Relaxed point defects in TaKW6S14 (P-6)

Each is one defect in a periodic cell, named by the atoms that it adds and removes. Nearby atoms may have rearranged, and its site needn't be the most stable one. Unless it was free, the lattice is the bulk crystal's, which may come from another functional.

K in place of one W atom (K4S42Ta3W17, charge -3), relaxed in r2SCAN+rVV10:
66
Lattice="8.4517 0 -8.1111 -4.2259 7.3194 -8.1111 4.2259 7.3194 8.1111" pbc="T T T"
K 4.247 7.298 -12.179
S 5.938 2.776 -9.694
S 5.505 5.87 -9.678
S 2.479 6.88 -9.68
S -0.399 7.769 -9.721
S 4.844 9.108 -9.67
S 7.252 11.162 -9.663
W 7.685 3.153 -8.12
W 4.8 4.142 -8.116
W 1.85 5.145 -8.115
W -1.069 6.166 -8.113
W 7.297 6.274 -8.115
Ta 4.286 7.292 -8.112
W 1.282 8.249 -8.113
W 6.652 9.43 -8.107
W 3.577 10.448 -8.106
W 5.972 12.491 -8.105
S 8.489 4.867 -6.593
S 5.507 5.867 -6.552
S -2.969 5.951 -6.59
S 7.84 8.035 -6.555
S 1.749 10.078 -6.588
S 7.255 11.161 -6.55
S 8.737 1.746 -6.48
S 5.942 2.78 -6.538
S 3.031 3.803 -6.538
S 0.062 4.782 -6.536
S 2.477 6.879 -6.549
S -0.401 7.77 -6.507
S 4.842 9.101 -6.541
S 4.19 12.163 -6.54
S 6.494 14.233 -6.544
K 4.222 7.222 -4.048
S 0.283 1.735 -1.649
S 3.127 4.174 -1.638
S 8.418 4.842 -1.56
S 5.531 5.966 -1.567
S 10.715 6.908 -1.56
S 2.364 7.096 -1.574
S -0.615 8.041 -1.557
S 7.825 8.024 -1.577
S 4.854 9.103 -1.576
S 1.804 10.155 -1.567
S 7.256 11.121 -1.58
S 4.286 12.102 -1.579
S 5.979 2.761 -1.52
S 0.037 4.869 -1.531
S 1.255 13.268 -1.521
K 2.412 2.128 -0.006
W 4.865 4.301 0
W 1.846 5.374 -0.006
W 7.288 6.301 0.003
Ta 12.535 7.326 -0.002
Ta 4.241 7.36 -0.002
W 9.578 8.371 0
W 1.186 8.453 -0.002
W 6.656 9.413 -0.001
W 3.626 10.45 -0.001
W 0.611 11.526 0.002
S 3.122 4.173 1.632
S 5.526 5.969 1.569
S 2.363 7.093 1.565
S 7.825 8.028 1.578
S 4.853 9.102 1.573
S 1.806 10.153 1.565
K 4.167 7.199 4.066

K in place of one W atom (K4S42Ta3W17, charge -5), relaxed in r2SCAN+rVV10:
66
Lattice="8.4517 0 -8.1111 -4.2259 7.3194 -8.1111 4.2259 7.3194 8.1111" pbc="T T T"
K 4.255 7.303 -12.187
S -0.412 7.78 -9.778
S 5.951 2.77 -9.698
S 5.503 5.873 -9.676
S 2.46 6.885 -9.688
S 4.841 9.105 -9.668
S 7.247 11.163 -9.66
W 7.685 3.155 -8.118
W 4.808 4.136 -8.117
W 1.834 5.152 -8.118
W -1.091 6.152 -8.114
W 7.299 6.277 -8.112
Ta 4.269 7.289 -8.112
W 1.268 8.252 -8.116
W 6.653 9.429 -8.103
W 3.572 10.446 -8.106
W 5.971 12.509 -8.104
S 8.497 4.866 -6.596
S -2.977 5.94 -6.588
S 5.502 5.869 -6.552
S 7.848 8.036 -6.551
S 1.741 10.068 -6.598
S 5.952 2.774 -6.534
S 3.031 3.805 -6.543
S 0.058 4.807 -6.521
S 2.453 6.882 -6.548
S -0.412 7.783 -6.454
S 4.836 9.099 -6.54
S 7.25 11.164 -6.547
S 4.184 12.17 -6.541
S 6.509 14.244 -6.539
S 8.762 1.756 -6.449
K 4.192 7.213 -4.053
S 0.306 1.746 -1.678
S 3.12 4.149 -1.671
S 8.414 4.848 -1.561
S 5.519 5.966 -1.589
S 10.731 6.918 -1.565
S 2.373 7.081 -1.572
S -0.607 8.042 -1.551
S 7.826 8.021 -1.576
S 4.851 9.111 -1.578
S 1.807 10.15 -1.565
S 7.258 11.124 -1.581
S 4.28 12.126 -1.599
S 5.972 2.751 -1.515
S 0.045 4.869 -1.522
S 1.247 13.255 -1.52
K 2.426 2.112 -0.008
W 4.879 4.313 -0.002
W 1.855 5.364 -0.003
W 7.266 6.303 0.001
Ta 12.556 7.311 -0.001
Ta 4.245 7.354 -0.002
W 1.199 8.444 0.002
W 9.586 8.37 -0.001
W 6.656 9.415 -0.005
W 3.636 10.474 -0.002
W 0.609 11.521 0.004
S 5.514 5.967 1.586
S 2.377 7.077 1.571
S 7.824 8.027 1.572
S 4.853 9.11 1.569
S 1.813 10.149 1.569
S 3.118 4.146 1.663
K 4.192 7.211 4.079

K in place of one W atom (K4S42Ta3W17, charge -2, atomic moments summing to 0.8 μB), relaxed in r2SCAN+rVV10:
66
Lattice="8.4517 0 -8.1111 -4.2259 7.3194 -8.1111 4.2259 7.3194 8.1111" pbc="T T T"
K 4.252 7.289 -12.17
S 5.926 2.782 -9.692
S 5.509 5.875 -9.676
S 2.48 6.885 -9.674
S -0.384 7.759 -9.735
S 4.85 9.111 -9.668
S 7.259 11.17 -9.665
W 7.677 3.148 -8.122
W 4.799 4.156 -8.114
W 1.849 5.147 -8.112
W -1.035 6.17 -8.112
W 7.3 6.277 -8.116
Ta 4.29 7.296 -8.111
W 1.292 8.267 -8.113
W 6.66 9.436 -8.107
W 3.583 10.452 -8.106
W 5.98 12.491 -8.104
S 8.488 4.86 -6.593
S 5.512 5.874 -6.551
S -2.954 5.977 -6.601
S 2.476 6.886 -6.551
S 7.842 8.038 -6.554
S 1.765 10.079 -6.581
S 8.714 1.746 -6.467
S 5.933 2.786 -6.539
S 3.031 3.806 -6.535
S 0.067 4.776 -6.53
S -0.39 7.766 -6.496
S 4.849 9.106 -6.544
S 7.262 11.168 -6.547
S 4.195 12.166 -6.541
S 6.486 14.237 -6.541
K 4.226 7.229 -4.047
S 0.253 1.733 -1.671
S 3.12 4.156 -1.629
S 8.423 4.846 -1.558
S 5.527 5.958 -1.562
S 10.704 6.911 -1.562
S 2.36 7.094 -1.572
S -0.612 8.044 -1.559
S 7.817 8.025 -1.575
S 4.851 9.101 -1.573
S 1.802 10.164 -1.566
S 7.255 11.123 -1.576
S 4.292 12.094 -1.581
S 5.996 2.761 -1.53
S 0.035 4.863 -1.535
S 1.272 13.293 -1.51
K 2.39 2.09 -0.016
W 4.868 4.278 -0.002
W 1.856 5.359 -0.008
W 7.287 6.299 0.004
Ta 12.51 7.342 -0.003
Ta 4.238 7.357 -0.001
W 9.57 8.372 0.001
W 1.182 8.459 -0.002
W 6.652 9.413 0.002
W 3.622 10.449 0.001
W 0.611 11.534 0.002
S 3.113 4.15 1.615
S 5.522 5.957 1.563
S 2.356 7.089 1.561
S 7.819 8.028 1.58
S 4.849 9.097 1.577
S 1.802 10.16 1.567
K 4.158 7.164 4.057

K in place of one W atom (K4S42Ta3W17, charge -4, atomic moments summing to 0.7 μB), relaxed in r2SCAN+rVV10:
66
Lattice="8.4517 0 -8.1111 -4.2259 7.3194 -8.1111 4.2259 7.3194 8.1111" pbc="T T T"
K 4.256 7.306 -12.182
S -0.406 7.776 -9.756
S 5.943 2.773 -9.697
S 5.503 5.871 -9.676
S 2.468 6.884 -9.685
S 4.843 9.106 -9.668
S 7.249 11.161 -9.659
W 7.683 3.157 -8.12
W 4.803 4.139 -8.116
W 1.843 5.149 -8.117
W -1.078 6.167 -8.114
W 7.297 6.274 -8.114
Ta 4.276 7.29 -8.111
W 1.276 8.257 -8.116
W 6.653 9.428 -8.103
W 3.576 10.447 -8.105
W 5.972 12.497 -8.103
S 8.495 4.867 -6.596
S -2.974 5.948 -6.589
S 5.504 5.867 -6.552
S 7.844 8.033 -6.552
S 1.748 10.073 -6.592
S 8.752 1.752 -6.467
S 5.947 2.778 -6.536
S 3.031 3.805 -6.54
S 0.058 4.796 -6.533
S 2.461 6.882 -6.548
S -0.411 7.782 -6.479
S 4.84 9.098 -6.539
S 7.253 11.162 -6.548
S 4.188 12.166 -6.539
S 6.503 14.239 -6.543
K 4.203 7.201 -4.048
S 0.293 1.74 -1.667
S 3.125 4.165 -1.662
S 8.417 4.845 -1.558
S 5.525 5.965 -1.574
S 10.723 6.912 -1.559
S 2.369 7.088 -1.572
S -0.611 8.04 -1.553
S 7.825 8.023 -1.575
S 4.852 9.106 -1.577
S 1.805 10.152 -1.564
S 7.256 11.122 -1.58
S 4.281 12.114 -1.586
S 5.98 2.757 -1.519
S 0.043 4.871 -1.527
S 1.25 13.263 -1.521
K 2.421 2.125 -0.015
W 4.874 4.303 -0.001
W 1.851 5.368 -0.005
W 7.278 6.301 0.004
Ta 12.547 7.326 -0.002
Ta 4.242 7.357 -0.001
W 1.192 8.448 0.001
W 9.582 8.372 0
W 6.655 9.414 -0.002
W 3.629 10.459 -0.002
W 0.61 11.522 0.004
S 5.519 5.966 1.577
S 2.37 7.083 1.568
S 7.825 8.028 1.576
S 4.853 9.105 1.572
S 1.81 10.151 1.566
S 3.119 4.157 1.65
K 4.179 7.198 4.072

K in place of one S atom (K4S41Ta3W18, charge -1), loosely relaxed in r2SCAN+rVV10:
66
Lattice="8.4517 0 -8.1111 -4.2259 7.3194 -8.1111 4.2259 7.3194 8.1111" pbc="T T T"
K 4.245 7.321 -12.177
S 6.087 2.795 -9.662
S 5.429 5.897 -9.719
S 2.372 6.953 -9.67
S -0.593 8 -9.683
S 4.835 9.122 -9.659
S 7.247 11.166 -9.65
W 7.237 6.259 -8.234
Ta 8.46 0.038 -8.085
W 7.941 3.283 -8.138
W 4.849 4.187 -8.13
W 1.802 5.193 -8.115
W -1.18 6.272 -8.11
Ta 4.234 7.314 -8.113
W 1.193 8.366 -8.113
W 6.652 9.418 -8.107
W 3.602 10.476 -8.09
W 6.039 12.534 -8.078
S 6.129 2.873 -6.569
S 3.047 3.837 -6.562
S 0.001 4.867 -6.552
S 5.533 5.878 -6.565
S 2.372 6.944 -6.561
S 7.817 7.923 -6.583
S -0.603 8.017 -6.56
S 9.103 1.893 -6.541
S -2.976 5.9 -6.542
S 4.841 9.104 -6.544
S 1.798 10.09 -6.541
S 7.261 11.143 -6.531
S 4.225 12.205 -6.529
S 6.602 14.304 -6.526
K 8.449 4.974 -4.86
K 4.127 7.318 -4.048
S -0.003 4.914 -1.67
S 0.615 1.806 -1.563
S 3.073 3.817 -1.616
S 2.335 6.922 -1.553
S -0.631 8.051 -1.593
S 7.255 11.14 -1.559
S 4.22 12.182 -1.557
S 6.044 2.784 -1.548
S 8.459 4.893 -1.52
S 5.47 5.901 -1.539
S 10.83 6.976 -1.522
S 7.863 8.032 -1.535
S 4.83 9.086 -1.543
S 1.793 10.091 -1.548
S 1.227 13.225 -1.539
W 1.774 5.033 -0.082
W 2.468 2.104 -0.024
W 4.826 4.152 0.007
W 7.271 6.293 0.027
Ta 4.194 7.293 0.009
W 1.143 8.354 -0.012
W 9.661 8.405 0.023
W 6.655 9.416 0.011
W 3.595 10.463 0.007
W 0.605 11.483 0.015
S 2.27 6.831 1.519
S 2.985 3.807 1.575
S 5.456 5.888 1.571
S 7.853 8.046 1.582
S 4.825 9.093 1.563
S 1.795 10.068 1.559
K 4.219 7.356 4.049

K in place of one S atom (K4S41Ta3W18, charge -3), loosely relaxed in r2SCAN+rVV10:
66
Lattice="8.4517 0 -8.1111 -4.2259 7.3194 -8.1111 4.2259 7.3194 8.1111" pbc="T T T"
K 4.318 7.327 -12.165
S 5.99 2.741 -9.716
S 5.496 5.862 -9.676
S 2.403 6.953 -9.669
S -0.587 8.021 -9.681
S 4.851 9.111 -9.643
S 7.247 11.161 -9.641
W 7.709 3.237 -8.184
W 7.38 6.325 -8.181
Ta 8.451 0.052 -8.1
W 4.81 4.097 -8.133
W 1.8 5.196 -8.12
W -1.183 6.288 -8.116
Ta 4.266 7.294 -8.105
W 1.202 8.353 -8.106
W 6.677 9.412 -8.089
W 3.611 10.47 -8.076
W 6.037 12.528 -8.073
S 9.046 1.922 -6.586
S 3.013 3.832 -6.553
S -0.004 4.878 -6.556
S 5.577 5.84 -6.586
S 2.394 6.934 -6.558
S -0.606 8.025 -6.556
S 6.052 2.835 -6.515
S -2.979 5.926 -6.548
S 7.867 7.961 -6.512
S 4.853 9.088 -6.532
S 1.801 10.078 -6.528
S 7.277 11.152 -6.523
S 4.228 12.198 -6.517
S 6.604 14.298 -6.527
K 8.469 4.889 -4.996
K 4.192 7.247 -4.062
S 0.62 1.839 -1.559
S 3.087 3.822 -1.607
S 0.007 4.877 -1.619
S 2.338 6.943 -1.572
S -0.628 8.065 -1.607
S 4.821 9.085 -1.557
S 1.788 10.114 -1.559
S 7.23 11.137 -1.584
S 4.219 12.201 -1.568
S 1.225 13.246 -1.555
S 6.052 2.78 -1.535
S 8.458 4.88 -1.52
S 5.465 5.892 -1.537
S 10.814 6.962 -1.53
S 7.842 8.006 -1.538
W 1.81 5.09 -0.08
W 2.49 2.135 -0.019
W 4.83 4.156 0.019
W 7.262 6.277 0.034
Ta 4.185 7.297 0.006
W 1.133 8.38 -0.019
W 9.633 8.392 0.022
W 6.643 9.42 0.004
W 3.595 10.481 -0.005
W 0.612 11.511 0.01
S 2.291 6.875 1.539
S 1.802 10.091 1.549
S 2.982 3.842 1.588
S 5.445 5.895 1.581
S 7.828 8.034 1.584
S 4.816 9.1 1.551
K 4.19 7.414 4.06

K in place of one S atom (K4S41Ta3W18, charge -2, atomic moments summing to 0.8 μB), relaxed in r2SCAN+rVV10:
66
Lattice="8.4517 0 -8.1111 -4.2259 7.3194 -8.1111 4.2259 7.3194 8.1111" pbc="T T T"
K 4.268 7.319 -12.173
S 6.038 2.775 -9.688
S 5.453 5.889 -9.699
S 2.383 6.953 -9.668
S -0.592 8.011 -9.676
S 4.84 9.119 -9.655
S 7.248 11.165 -9.649
W 7.836 3.221 -8.157
W 7.287 6.305 -8.207
Ta 8.459 0.037 -8.094
W 4.855 4.162 -8.124
W 1.802 5.197 -8.114
W -1.178 6.275 -8.111
Ta 4.244 7.31 -8.109
W 1.198 8.363 -8.108
W 6.661 9.421 -8.101
W 3.603 10.476 -8.088
W 6.037 12.532 -8.081
S 9.078 1.885 -6.552
S 3.043 3.835 -6.563
S 5.553 5.878 -6.566
S 2.38 6.942 -6.556
S 7.84 7.948 -6.552
S -0.605 8.022 -6.56
S 6.095 2.841 -6.542
S 0.001 4.87 -6.55
S -2.975 5.908 -6.545
S 4.844 9.102 -6.541
S 1.798 10.088 -6.536
S 7.266 11.15 -6.531
S 4.226 12.203 -6.53
S 6.603 14.297 -6.531
K 8.452 4.931 -4.955
K 4.143 7.293 -4.048
S 0.63 1.803 -1.57
S 3.075 3.816 -1.609
S -0.009 4.891 -1.628
S 2.331 6.933 -1.558
S -0.627 8.064 -1.594
S 1.795 10.102 -1.553
S 7.259 11.144 -1.555
S 4.224 12.189 -1.56
S 6.043 2.783 -1.544
S 8.457 4.887 -1.527
S 5.464 5.897 -1.54
S 10.825 6.969 -1.53
S 7.853 8.023 -1.539
S 4.829 9.087 -1.548
S 1.232 13.23 -1.547
W 1.789 5.063 -0.074
W 2.473 2.121 -0.019
W 4.824 4.155 0.011
W 7.267 6.286 0.025
Ta 4.189 7.297 0.007
W 1.142 8.371 -0.013
W 9.651 8.395 0.019
W 6.652 9.415 0.008
W 3.598 10.471 0.003
W 0.61 11.495 0.012
S 2.279 6.856 1.531
S 2.981 3.826 1.586
S 5.452 5.892 1.572
S 7.844 8.038 1.579
S 4.824 9.096 1.559
S 1.801 10.082 1.555
K 4.207 7.367 4.05

Ta in place of one K atom (K2S42Ta4W18, charge +2, atomic moments summing to 1.4 μB), loosely relaxed in r2SCAN+rVV10:
66
Lattice="8.4517 0 -8.1111 -4.2259 7.3194 -8.1111 4.2259 7.3194 8.1111" pbc="T T T"
Ta 4.223 7.32 -16.174
Ta 4.225 7.318 -11.241
S 5.469 5.883 -9.775
S 2.359 6.961 -9.774
S 4.842 9.115 -9.775
S 6.048 2.74 -9.671
S -0.655 8.029 -9.671
S 7.276 11.188 -9.67
W 4.811 4.157 -8.175
W 1.81 5.192 -8.18
W 7.273 6.294 -8.179
Ta 4.224 7.32 -8.158
W 1.191 8.395 -8.175
W 6.668 9.407 -8.175
W 3.584 10.476 -8.179
W 7.824 3.158 -8.096
W -1.182 6.283 -8.096
W 6.026 12.519 -8.096
S 6.004 2.805 -6.564
S 3.026 3.848 -6.599
S 0.032 4.878 -6.573
S 8.434 4.91 -6.573
S 5.464 5.893 -6.63
S 2.369 6.958 -6.631
S -0.576 8.035 -6.565
S 7.828 8.018 -6.598
S 4.836 9.107 -6.631
S 1.815 10.093 -6.598
S 7.242 11.118 -6.565
S 4.204 12.171 -6.573
S 9.053 1.786 -6.496
S -2.984 5.904 -6.495
S 6.6 14.269 -6.496
K 4.222 7.318 -4.081
S 6.004 2.807 -1.618
S 3.006 3.823 -1.561
S 0.016 4.849 -1.577
S 8.465 4.91 -1.578
S 5.467 5.898 -1.572
S 2.371 6.952 -1.571
S -0.578 8.03 -1.617
S 7.86 8.013 -1.56
S 4.83 9.106 -1.571
S 1.803 10.121 -1.558
S 7.241 11.119 -1.616
S 4.189 12.198 -1.576
S 0.605 1.779 -1.521
S 10.831 6.956 -1.52
S 1.234 13.223 -1.521
W 2.42 2.108 0.024
W 4.823 4.165 -0.024
W 1.799 5.205 -0.009
W 7.265 6.278 -0.01
Ta 4.223 7.32 -0.011
W 1.19 8.378 -0.025
W 9.64 8.364 0.023
W 6.656 9.417 -0.025
W 3.604 10.477 -0.009
W 0.61 11.489 0.024
S 5.465 5.883 1.545
S 2.359 6.962 1.543
S 4.847 9.112 1.544
S 3.031 3.849 1.559
S 7.826 8.022 1.557
S 1.814 10.087 1.556
K 4.222 7.319 4.061

Ta in place of one K atom (K2S42Ta4W18, charge +4), relaxed in r2SCAN+rVV10:
66
Lattice="8.4517 0 -8.1111 -4.2259 7.3194 -8.1111 4.2259 7.3194 8.1111" pbc="T T T"
Ta 4.22 7.313 -16.16
Ta 4.219 7.319 -11.189
S 5.469 5.882 -9.833
S 2.376 6.964 -9.811
S 4.831 9.11 -9.827
S 6.049 2.733 -9.667
S -0.663 8.031 -9.668
S 7.285 11.194 -9.673
W 4.82 4.159 -8.182
W 1.811 5.193 -8.187
W 7.261 6.285 -8.193
Ta 4.232 7.317 -8.162
W 1.182 8.396 -8.186
W 6.666 9.417 -8.191
W 3.588 10.474 -8.188
W 7.815 3.183 -8.088
W -1.154 6.278 -8.084
W 6.02 12.499 -8.087
S 5.989 2.805 -6.561
S 3.03 3.857 -6.603
S 0.049 4.877 -6.563
S 8.422 4.926 -6.569
S 5.461 5.896 -6.637
S 2.374 6.963 -6.65
S -0.569 8.042 -6.558
S 7.822 8.014 -6.612
S 4.838 9.103 -6.647
S 1.822 10.088 -6.601
S 7.251 11.102 -6.564
S 4.199 12.155 -6.568
S 9.047 1.799 -6.493
S -2.971 5.895 -6.496
S 6.587 14.26 -6.495
K 4.216 7.326 -4.081
S 6 2.812 -1.619
S 3.004 3.827 -1.552
S 0.021 4.849 -1.585
S 8.466 4.91 -1.58
S 5.465 5.899 -1.561
S 2.37 6.948 -1.565
S -0.572 8.028 -1.617
S 7.851 8.011 -1.553
S 4.829 9.106 -1.561
S 1.812 10.117 -1.561
S 7.241 11.117 -1.614
S 4.194 12.2 -1.583
S 0.599 1.788 -1.495
S 10.826 6.949 -1.497
S 1.251 13.226 -1.494
W 2.426 2.122 0.033
W 4.829 4.159 -0.022
W 1.794 5.205 -0.004
W 7.265 6.27 -0.006
Ta 4.216 7.318 -0.005
W 1.187 8.379 -0.027
W 9.618 8.365 0.031
W 6.655 9.426 -0.022
W 3.61 10.483 -0.009
W 0.622 11.473 0.025
S 5.463 5.881 1.542
S 2.352 6.964 1.542
S 4.846 9.116 1.541
S 3.032 3.856 1.563
S 7.813 8.02 1.56
S 1.821 10.08 1.559
K 4.222 7.324 4.067

Ta in place of one K atom (K2S42Ta4W18, charge -2, atomic moments summing to 1.3 μB), loosely relaxed in r2SCAN+rVV10:
66
Lattice="8.4517 0 -8.1111 -4.2259 7.3194 -8.1111 4.2259 7.3194 8.1111" pbc="T T T"
Ta 4.237 7.319 -16.056
Ta 4.25 7.279 -13.101
S 6.032 2.775 -9.687
S 5.46 5.891 -9.731
S 2.392 6.961 -9.746
S -0.601 8.019 -9.693
S 4.845 9.097 -9.726
S 7.263 11.166 -9.649
W 1.808 5.211 -8.162
Ta 4.234 7.314 -8.166
W 7.775 3.114 -8.1
W 4.834 4.167 -8.136
W -1.177 6.335 -8.114
W 7.256 6.269 -8.147
W 1.201 8.369 -8.145
W 6.651 9.412 -8.129
W 3.613 10.464 -8.136
W 6.049 12.503 -8.065
S 3.023 3.846 -6.589
S 0.017 4.899 -6.579
S 8.425 4.868 -6.571
S 5.461 5.896 -6.584
S 2.383 6.95 -6.602
S 7.829 8.003 -6.573
S 4.834 9.088 -6.582
S 1.816 10.085 -6.576
S 6.01 2.787 -6.516
S -0.575 8.011 -6.514
S 7.239 11.119 -6.51
S 4.212 12.173 -6.544
S -2.956 5.808 -6.278
S 6.58 14.251 -6.338
S 9.052 1.827 -6.241
K 4.21 7.303 -4.067
S 6.038 2.784 -1.585
S 0.002 4.837 -1.557
S 5.476 5.89 -1.56
S 2.362 6.936 -1.555
S -0.603 8.021 -1.579
S 7.861 8.012 -1.554
S 4.828 9.107 -1.563
S 7.256 11.139 -1.589
S 4.194 12.202 -1.568
S 0.598 1.725 -1.471
S 3.012 3.799 -1.545
S 8.478 4.892 -1.549
S 10.877 6.96 -1.457
S 1.794 10.113 -1.54
S 1.2 13.243 -1.464
W 2.456 2.019 0.01
W 4.837 4.155 -0.012
W 1.796 5.175 0.005
W 7.277 6.277 0.005
Ta 4.223 7.313 -0.001
W 1.187 8.364 -0.002
W 9.665 8.416 0.005
W 6.655 9.418 -0.016
W 3.595 10.479 0.003
W 0.58 11.481 0.052
S 3.037 3.799 1.551
S 5.467 5.882 1.556
S 2.364 6.938 1.557
S 7.848 8.032 1.553
S 4.843 9.108 1.553
S 1.81 10.073 1.573
K 4.221 7.31 4.08

Ta in place of one K atom (K2S42Ta4W18, charge -4), loosely relaxed in r2SCAN+rVV10:
66
Lattice="8.4517 0 -8.1111 -4.2259 7.3194 -8.1111 4.2259 7.3194 8.1111" pbc="T T T"
Ta 4.235 7.298 -15.965
Ta 4.234 7.298 -13.114
S 5.448 5.909 -9.772
S 2.393 6.958 -9.767
S 4.838 9.073 -9.757
S 6.03 2.778 -9.693
S -0.607 8.017 -9.688
S 7.25 11.129 -9.698
W 4.842 4.196 -8.152
W 1.813 5.213 -8.171
W 7.243 6.248 -8.161
Ta 4.232 7.318 -8.175
W 3.617 10.441 -8.158
W 7.762 3.112 -8.094
W -1.188 6.348 -8.098
W 1.2 8.352 -8.143
W 6.639 9.398 -8.146
W 6.093 12.458 -8.101
S 3.035 3.851 -6.596
S 0.02 4.893 -6.585
S 8.432 4.862 -6.569
S 5.456 5.904 -6.583
S 2.387 6.94 -6.595
S 7.831 7.989 -6.591
S 4.833 9.083 -6.583
S 1.821 10.081 -6.583
S 4.237 12.16 -6.575
S 5.999 2.802 -6.512
S -0.576 8.021 -6.504
S 7.236 11.099 -6.502
S 9.081 1.85 -6.16
S -2.928 5.819 -6.187
S 6.524 14.234 -6.172
K 4.211 7.31 -4.071
S 6.026 2.772 -1.596
S 0.013 4.819 -1.565
S 8.487 4.887 -1.563
S 5.485 5.891 -1.572
S 2.365 6.946 -1.568
S -0.602 8 -1.598
S 7.864 8.017 -1.563
S 4.825 9.106 -1.584
S 1.803 10.119 -1.569
S 7.257 11.145 -1.606
S 4.179 12.21 -1.57
S 3.011 3.813 -1.543
S 0.584 1.691 -1.422
S 10.905 6.967 -1.416
S 1.179 13.253 -1.435
W 2.463 2.032 0.017
W 4.846 4.168 -0.014
W 1.803 5.199 0.003
W 7.287 6.288 -0.002
Ta 4.229 7.316 -0.011
W 1.199 8.382 -0.015
W 9.661 8.437 0.005
W 6.648 9.426 -0.025
W 3.596 10.476 -0.008
W 0.533 11.46 0.012
S 7.844 8.041 1.545
S 3.042 3.819 1.552
S 5.478 5.889 1.554
S 2.368 6.958 1.556
S 4.839 9.108 1.553
S 1.801 10.09 1.56
K 4.222 7.318 4.092

Ta in place of one K atom (K2S42Ta4W18, charge +1, atomic moments summing to 2.1 μB), loosely relaxed in r2SCAN+rVV10:
66
Lattice="8.4517 0 -8.1111 -4.2259 7.3194 -8.1111 4.2259 7.3194 8.1111" pbc="T T T"
Ta 4.223 7.32 -16.166
Ta 4.227 7.321 -11.315
S 5.493 5.854 -9.826
S 2.321 6.953 -9.826
S 4.855 9.15 -9.824
S 6.045 2.744 -9.665
S -0.651 8.029 -9.665
S 7.276 11.184 -9.665
W 4.804 4.162 -8.171
W 1.817 5.191 -8.177
W 7.269 6.301 -8.176
Ta 4.224 7.32 -8.228
W 1.198 8.397 -8.172
W 6.668 9.4 -8.172
W 3.58 10.468 -8.177
W 7.822 3.159 -8.09
W -1.181 6.283 -8.091
W 6.026 12.518 -8.091
S 5.442 5.918 -6.653
S 2.401 6.964 -6.655
S 4.826 9.076 -6.654
S 6.002 2.813 -6.559
S 3.028 3.85 -6.595
S 0.039 4.884 -6.568
S 8.425 4.913 -6.567
S -0.568 8.032 -6.559
S 7.826 8.018 -6.595
S 1.817 10.09 -6.595
S 7.236 11.112 -6.56
S 4.206 12.162 -6.569
S 9.052 1.786 -6.488
S -2.984 5.904 -6.488
S 6.6 14.268 -6.489
K 4.221 7.318 -4.083
S 6.002 2.808 -1.618
S 3.006 3.824 -1.55
S 0.013 4.853 -1.57
S 8.463 4.906 -1.571
S 5.466 5.898 -1.564
S 2.372 6.953 -1.562
S -0.574 8.031 -1.617
S 7.858 8.012 -1.55
S 4.831 9.105 -1.563
S 1.805 10.122 -1.55
S 7.24 11.116 -1.617
S 4.193 12.198 -1.57
S 0.607 1.779 -1.513
S 10.83 6.958 -1.513
S 1.233 13.222 -1.514
W 2.421 2.106 0.033
W 4.822 4.166 -0.016
W 1.797 5.206 0.001
W 7.266 6.275 -0.001
Ta 4.223 7.32 -0.001
W 1.191 8.379 -0.016
W 9.64 8.367 0.032
W 6.656 9.415 -0.016
W 3.606 10.479 0
W 0.609 11.488 0.032
S 3.03 3.848 1.567
S 5.464 5.883 1.554
S 2.358 6.964 1.553
S 7.827 8.021 1.566
S 4.847 9.113 1.553
S 1.814 10.089 1.566
K 4.223 7.32 4.07

Ta in place of one K atom (K2S42Ta4W18, charge -1, atomic moments summing to 2 μB), loosely relaxed in r2SCAN+rVV10:
66
Lattice="8.4517 0 -8.1111 -4.2259 7.3194 -8.1111 4.2259 7.3194 8.1111" pbc="T T T"
Ta 4.231 7.31 -16.098
Ta 4.219 7.301 -13.069
S 5.468 5.882 -9.727
S 2.398 6.957 -9.747
S -0.597 8.016 -9.705
S 4.85 9.099 -9.726
S 6.056 2.753 -9.645
S 7.269 11.169 -9.639
W 1.811 5.206 -8.162
Ta 4.237 7.314 -8.166
W 1.204 8.367 -8.154
W 7.818 3.123 -8.055
W 4.835 4.161 -8.13
W -1.172 6.335 -8.12
W 7.26 6.265 -8.135
W 6.652 9.41 -8.126
W 3.612 10.463 -8.138
W 6.03 12.513 -8.067
S 3.023 3.847 -6.582
S 0.021 4.902 -6.581
S 5.46 5.895 -6.583
S 2.385 6.951 -6.609
S 7.827 8.005 -6.566
S 4.834 9.087 -6.583
S 1.816 10.082 -6.582
S 6.006 2.787 -6.516
S 8.439 4.887 -6.542
S -0.564 8.015 -6.527
S 7.232 11.122 -6.514
S 4.203 12.171 -6.542
S 6.553 14.269 -6.423
S 9.065 1.802 -6.324
S -2.946 5.858 -6.326
K 4.201 7.305 -4.065
S 6.039 2.786 -1.589
S 8.475 4.888 -1.552
S 5.471 5.891 -1.56
S -0.601 8.018 -1.569
S 4.829 9.109 -1.557
S 7.264 11.133 -1.585
S 4.2 12.2 -1.57
S 0.601 1.737 -1.478
S 3.014 3.805 -1.549
S 0.003 4.83 -1.54
S 2.358 6.939 -1.548
S 10.856 6.957 -1.474
S 7.858 8.013 -1.544
S 1.789 10.116 -1.529
S 1.211 13.23 -1.479
W 2.464 2.024 -0.002
W 4.835 4.153 -0.014
W 1.797 5.177 0.013
W 7.269 6.271 0.008
Ta 4.222 7.313 0.002
W 1.185 8.366 0.007
W 9.638 8.373 0.043
W 6.655 9.418 -0.007
W 3.595 10.481 0.007
W 0.588 11.49 0.062
S 3.04 3.795 1.55
S 5.461 5.876 1.557
S 2.366 6.941 1.563
S 7.816 8.019 1.574
S 4.84 9.111 1.556
S 1.814 10.079 1.581
K 4.224 7.313 4.078
